Relaxed structures from a DFT study of the aqueous oxidation of the Si-Si bond of SiH2(SiH3)-SiH3 (a cluster model of silicon) by H2O2 with NH3; 3 further explicit waters, its parts already together

They can include metastable forms and fragments. Learned potentials proposed many of the starting structures.

The reactants' complex (19 H, 1 N, 5 O and 3 Si atoms, singlet), relaxed in B3LYP-D4 in a continuum of water:
28
pbc="F F F"
Si 2.306 -1.629 -2.019
Si 0.551 -1.922 -0.487
Si -1.51 -1.8 -1.604
O -1.627 2.679 1.25
O -1.755 1.586 0.315
N -2.209 -0.427 1.979
O 0.747 2.184 2.416
O 2.48 1.724 0.357
O 0.385 1.849 -1.359
H 2.088 -0.4 -2.826
H 3.616 -1.509 -1.325
H 2.366 -2.792 -2.944
H 0.684 -3.261 0.154
H 0.623 -0.893 0.582
H -2.647 -2.094 -0.693
H -1.533 -2.79 -2.714
H -1.703 -0.445 -2.182
H 1.421 1.979 1.718
H -1.941 0.775 0.932
H -1.33 -0.821 2.325
H -2.738 -1.201 1.57
H -2.733 -0.11 2.797
H -0.733 2.517 1.666
H 0.664 1.367 2.932
H 1.781 1.678 -0.344
H 2.857 0.833 0.406
H -0.404 1.676 -0.787
H 0.295 1.247 -2.113

The products' complex (19 H, 1 N, 5 O and 3 Si atoms, singlet), relaxed in B3LYP-D4 in a continuum of water:
28
pbc="F F F"
Si 1.887 -2.651 0.403
Si 2.177 -1.155 -1.391
Si 1.489 1.284 2
O 0.99 -0.001 -1.405
O 0.368 0.941 0.885
N -1.639 -0.816 0.997
O -1.496 2.683 0.182
O -1.641 -0.872 -1.861
O -3.007 1.529 -1.769
H 0.509 -3.214 0.389
H 2.09 -1.973 1.711
H 2.855 -3.777 0.308
H 3.531 -0.537 -1.311
H 2.088 -1.884 -2.683
H 1.495 2.734 2.364
H 2.866 0.954 1.525
H 1.278 0.526 3.27
H 0.757 0.418 -0.495
H -2.491 -0.401 1.385
H -0.821 -0.129 1.078
H -1.773 -1.005 -0.021
H -1.435 -1.689 1.493
H -1.06 3.504 -0.091
H -0.753 2.063 0.45
H -2.15 -0.028 -1.929
H -0.702 -0.584 -1.823
H -2.453 2 -1.093
H -2.957 2.079 -2.566

An intermediate (19 H, 1 N, 5 O and 3 Si atoms, singlet), relaxed in B3LYP-D4 in a continuum of water:
28
pbc="F F F"
Si -2.157 0.48 1.869
Si -0.124 1.669 1.782
Si 0.066 3.324 0.13
O 1.897 0.439 0.189
O 0.49 0.244 0.529
N -0.778 -0.181 -1.83
O 2.328 -1.316 -1.883
O 0.107 -2.888 -1.469
O 0.248 -2.341 1.182
H -3.277 1.459 1.75
H -2.392 -0.568 0.834
H -2.321 -0.187 3.194
H 1.065 1.316 2.613
H -0.683 2.706 2.813
H 1.127 4.323 0.459
H -1.21 4.096 0.055
H 0.352 2.84 -1.252
H 2.032 -0.204 -0.556
H -1.769 0.078 -1.807
H -0.681 -1.207 -1.938
H -0.301 0.084 -0.915
H -0.324 0.293 -2.618
H 1.619 -1.998 -1.809
H 3.158 -1.796 -1.745
H -0.041 -3.814 -1.712
H 0.128 -2.852 -0.477
H 1.07 -2.634 1.603
H 0.372 -1.365 1.011
